Relaxed structures: Sc8Sn4S15N

A second N atom was put on S sites at different distances from the first, in N-doped Sc2SnS4. All runs used one cell of 28 atoms, in which the atoms and the lattice relaxed.

Sc8Sn4S15N (I4/mmm), relaxed in PBEsol (VASP):
{"group": "I4/mmm", "cell": {"a": 10.347, "c": 10.446}, "sites": [["N", "2b", 0, 0, 0.5], ["S", "2a", 0, 0, 0], ["S", "4c", 0, 0.5, 0], ["S", "8h", 0.2475, 0.2475, 0.5], ["S", "16n", 0, 0.25, 0.2497], ["Sc", "8i", 0, 0.2505, 0], ["Sc", "8j", 0, 0.2288, 0.5], ["Sn", "4d", 0, 0.5, 0.25], ["Sn", "4e", 0, 0, 0.2714]]}

Sc8Sn4S15N (I4/mmm), relaxed in LDA (CP2K):
{"group": "I4/mmm", "cell": {"a": 10.243, "c": 10.323}, "sites": [["N", "2b", 0, 0, 0.5], ["S", "2a", 0, 0, 0], ["S", "4c", 0, 0.5, 0], ["S", "8h", 0.2477, 0.2477, 0.5], ["S", "16n", 0, 0.2498, 0.2497], ["Sc", "8i", 0, 0.2503, 0], ["Sc", "8j", 0, 0.2295, 0.5], ["Sn", "4d", 0, 0.5, 0.25], ["Sn", "4e", 0, 0, 0.2728]]}

Sc4Sn2S7N (Fmm2), close pair, relaxed in PBEsol (VASP):
{"group": "Fmm2", "cell": {"a": 10.469, "b": 14.622, "c": 14.377}, "sites": [["N", "4a", 0, 0, 0.5059], ["N", "4a", 0, 0, 0.744], ["S", "4a", 0, 0, 0.256], ["S", "4a", 0, 0, 0.9973], ["S", "8c", 0, 0.2413, 0.7447], ["S", "8c", 0, 0.2481, 0.5002], ["S", "16e", 0.2479, 0.1224, 0.1213], ["S", "16e", 0.248, 0.124, 0.3744], ["Sc", "8c", 0, 0.103, 0.4026], ["Sc", "8c", 0, 0.1051, 0.6248], ["Sc", "8c", 0, 0.1143, 0.8593], ["Sc", "8c", 0, 0.1288, 0.1289], ["Sn", "8b", 0.25, 0.25, 0.4979], ["Sn", "8d", 0.2317, 0, 0.7485]]}

Sc4Sn2S7N (Fmm2), close pair, relaxed in LDA (CP2K):
{"group": "Fmm2", "cell": {"a": 10.344, "b": 14.477, "c": 14.242}, "sites": [["N", "4a", 0, 0, 0.5054], ["N", "4a", 0, 0, 0.7442], ["S", "4a", 0, 0, 0.2558], ["S", "4a", 0, 0, 0.9968], ["S", "8c", 0, 0.2416, 0.7441], ["S", "8c", 0, 0.2485, 0.4999], ["S", "16e", 0.248, 0.1207, 0.1207], ["S", "16e", 0.248, 0.1255, 0.374], ["Sc", "8c", 0, 0.1033, 0.402], ["Sc", "8c", 0, 0.1052, 0.6246], ["Sc", "8c", 0, 0.1149, 0.86], ["Sc", "8c", 0, 0.1283, 0.1286], ["Sn", "8b", 0.25, 0.25, 0], ["Sn", "8d", 0.23, 0, 0.7503]]}

Sc4Sn2S7N (Immm), far pair, relaxed in PBEsol (VASP):
{"group": "Immm", "cell": {"a": 10.219, "b": 10.27, "c": 10.302}, "sites": [["N", "2b", 0, 0.5, 0.5], ["N", "2c", 0, 0, 0.5], ["S", "2a", 0, 0, 0], ["S", "2d", 0, 0.5, 0], ["S", "8l", 0, 0.2501, 0.2493], ["S", "8m", 0.2499, 0.5, 0.2503], ["S", "8n", 0.2458, 0.2497, 0.5], ["Sc", "4e", 0.2234, 0.5, 0.5], ["Sc", "4f", 0.2262, 0, 0.5], ["Sc", "4g", 0, 0.25, 0], ["Sc", "4h", 0, 0.2456, 0.5], ["Sn", "4i", 0, 0, 0.2708], ["Sn", "4j", 0, 0.5, 0.2726]]}

Sc4Sn2S7N (Immm), far pair, relaxed in LDA (CP2K):
{"group": "Immm", "cell": {"a": 10.117, "b": 10.169, "c": 10.182}, "sites": [["N", "2b", 0, 0.5, 0.5], ["N", "2c", 0, 0, 0.5], ["S", "2a", 0, 0, 0], ["S", "2d", 0, 0.5, 0], ["S", "8l", 0, 0.2499, 0.2494], ["S", "8m", 0.2499, 0, 0.2502], ["S", "8n", 0.2461, 0.2502, 0.5], ["Sc", "4e", 0.227, 0.5, 0.5], ["Sc", "4f", 0.2256, 0, 0.5], ["Sc", "4g", 0, 0.25, 0], ["Sc", "4h", 0, 0.2521, 0.5], ["Sn", "4i", 0, 0, 0.274], ["Sn", "4j", 0, 0.5, 0.273]]}
